Relaxed structures: Fm-3m Ir(100) on Fm-3m Cu(100)

8 cells of Ir(100) on 9 of Cu(100), with [010] along [011]; the film is strained by −1.2% and −1.2% in the plane and +1.0% along its normal. The learned potential PET-MAD placed the film on the substrate, for up to three pairs of terminations. DFT then relaxed up to 6 Å on each side of the interface, with the rest of the substrate held and the rest of the film rigid, and the same atoms of each slab alone.

The interface (Cu63Ir56), relaxed in r2SCAN+rVV10:
119
Lattice="7.5718 0 0 0 7.5718 0 0 0 38.4" pbc="T T F"
Cu 0 2.523 7.113
Cu 2.524 2.523 7.113
Cu 5.048 2.523 7.113
Cu 0 5.047 7.113
Cu 2.524 5.047 7.113
Cu 5.048 5.047 7.113
Cu 0 7.57 7.113
Cu 2.524 7.57 7.113
Cu 5.048 7.57 7.113
Cu 1.261 1.261 8.831
Cu 3.785 1.261 8.831
Cu 6.309 1.261 8.831
Cu 1.261 3.784 8.831
Cu 3.785 3.784 8.831
Cu 6.309 3.784 8.831
Cu 1.261 6.308 8.831
Cu 3.785 6.308 8.831
Cu 6.309 6.308 8.831
Cu 0.001 0.001 10.609
Cu 2.525 0.001 10.609
Cu 5.048 0.001 10.609
Cu 0.001 2.525 10.609
Cu 2.525 2.525 10.609
Cu 5.048 2.525 10.609
Cu 0.001 5.049 10.609
Cu 2.525 5.049 10.609
Cu 5.048 5.049 10.609
Cu 1.262 1.262 12.363
Cu 3.786 1.262 12.363
Cu 6.31 1.262 12.363
Cu 1.262 3.786 12.363
Cu 3.786 3.786 12.363
Cu 6.31 3.786 12.363
Cu 1.262 6.31 12.363
Cu 3.786 6.31 12.363
Cu 6.31 6.31 12.363
Cu 2.526 0 14.132
Cu 5.046 0 14.132
Cu 0.001 2.526 14.132
Cu 2.523 2.523 14.136
Cu 5.05 2.523 14.135
Cu 0 5.046 14.132
Cu 2.523 5.049 14.136
Cu 5.049 5.049 14.136
Cu 0 0 14.153
Cu 3.787 3.786 15.834
Cu 3.787 1.22 15.93
Cu 1.289 1.286 15.884
Cu 6.285 1.289 15.882
Cu 1.221 3.785 15.931
Cu 6.353 3.787 15.93
Cu 1.287 6.284 15.885
Cu 6.284 6.285 15.883
Cu 3.785 6.352 15.931
Cu 7.569 0.002 17.465
Cu 2.566 2.561 17.609
Cu 5.013 2.563 17.61
Cu 2.562 5.007 17.609
Cu 5.009 5.011 17.61
Cu 5.155 0.001 17.8
Cu 0.004 2.416 17.801
Cu 0 5.159 17.804
Cu 2.413 7.57 17.805
Ir 3.791 3.785 19.719
Ir 1.878 1.871 19.849
Ir 5.705 1.871 19.848
Ir 1.878 5.698 19.85
Ir 5.706 5.698 19.848
Ir 0.006 3.784 19.893
Ir 0.006 7.57 19.879
Ir 3.791 7.57 19.893
Ir 0.006 1.881 21.724
Ir 3.792 1.902 21.683
Ir 1.909 3.784 21.683
Ir 5.674 3.784 21.682
Ir 0.006 5.688 21.725
Ir 3.792 5.667 21.682
Ir 1.889 7.57 21.725
Ir 5.695 7.57 21.724
Ir 3.792 3.784 23.646
Ir 1.902 1.895 23.671
Ir 5.681 1.895 23.671
Ir 0.006 3.784 23.659
Ir 1.902 5.674 23.671
Ir 5.682 5.674 23.671
Ir 0.006 7.57 23.704
Ir 3.792 7.57 23.659
Ir 0.006 1.892 25.595
Ir 3.792 1.892 25.595
Ir 1.899 3.785 25.595
Ir 5.685 3.785 25.595
Ir 0.006 5.678 25.595
Ir 3.792 5.678 25.595
Ir 1.899 7.571 25.595
Ir 5.685 7.571 25.595
Ir 1.899 1.891 27.542
Ir 5.685 1.891 27.542
Ir 0.006 3.784 27.542
Ir 3.792 3.784 27.542
Ir 1.899 5.676 27.542
Ir 5.685 5.676 27.542
Ir 0.006 7.569 27.542
Ir 3.792 7.569 27.542
Ir 0.008 1.89 29.483
Ir 3.794 1.89 29.483
Ir 1.901 3.783 29.483
Ir 5.687 3.783 29.483
Ir 0.008 5.676 29.483
Ir 3.794 5.676 29.483
Ir 1.901 7.568 29.483
Ir 5.687 7.568 29.483
Ir 1.903 1.889 31.333
Ir 5.689 1.889 31.333
Ir 0.01 3.782 31.333
Ir 3.796 3.782 31.333
Ir 1.903 5.675 31.333
Ir 5.689 5.675 31.333
Ir 0.01 7.568 31.333
Ir 3.796 7.568 31.333

The strained slab of Fm-3m Ir(100) alone (Ir56), relaxed in r2SCAN+rVV10:
56
Lattice="7.5718 0 0 0 7.5718 0 0 0 25.6" pbc="T T F"
Ir 0.006 0 7.077
Ir 3.792 0 7.077
Ir 1.899 1.893 7.077
Ir 5.685 1.893 7.077
Ir 0.006 3.786 7.077
Ir 3.792 3.786 7.077
Ir 1.899 5.679 7.077
Ir 5.685 5.679 7.077
Ir 1.899 0 8.912
Ir 5.685 0 8.912
Ir 0.006 1.893 8.912
Ir 3.792 1.893 8.912
Ir 1.899 3.786 8.912
Ir 5.685 3.786 8.912
Ir 0.006 5.679 8.912
Ir 3.792 5.679 8.911
Ir 0.006 0 10.89
Ir 3.792 0 10.89
Ir 1.899 1.893 10.89
Ir 5.685 1.893 10.89
Ir 0.006 3.786 10.89
Ir 3.792 3.786 10.89
Ir 1.899 5.679 10.89
Ir 5.685 5.679 10.89
Ir 1.899 0 12.8
Ir 5.685 0 12.8
Ir 0.006 1.893 12.8
Ir 3.792 1.893 12.8
Ir 1.899 3.786 12.8
Ir 5.685 3.786 12.8
Ir 0.006 5.679 12.8
Ir 3.792 5.679 12.8
Ir 1.899 1.892 14.747
Ir 5.685 1.892 14.747
Ir 0.006 3.785 14.747
Ir 3.792 3.785 14.747
Ir 1.899 5.678 14.747
Ir 5.685 5.678 14.747
Ir 0.006 7.571 14.747
Ir 3.792 7.571 14.747
Ir 0.008 1.891 16.688
Ir 3.794 1.891 16.688
Ir 1.901 3.784 16.688
Ir 5.687 3.784 16.688
Ir 0.008 5.677 16.688
Ir 3.794 5.677 16.688
Ir 1.901 7.57 16.688
Ir 5.687 7.57 16.688
Ir 1.904 1.891 18.538
Ir 5.689 1.891 18.538
Ir 0.011 3.784 18.538
Ir 3.797 3.784 18.538
Ir 1.904 5.677 18.538
Ir 5.689 5.677 18.538
Ir 0.011 7.57 18.538
Ir 3.797 7.57 18.538
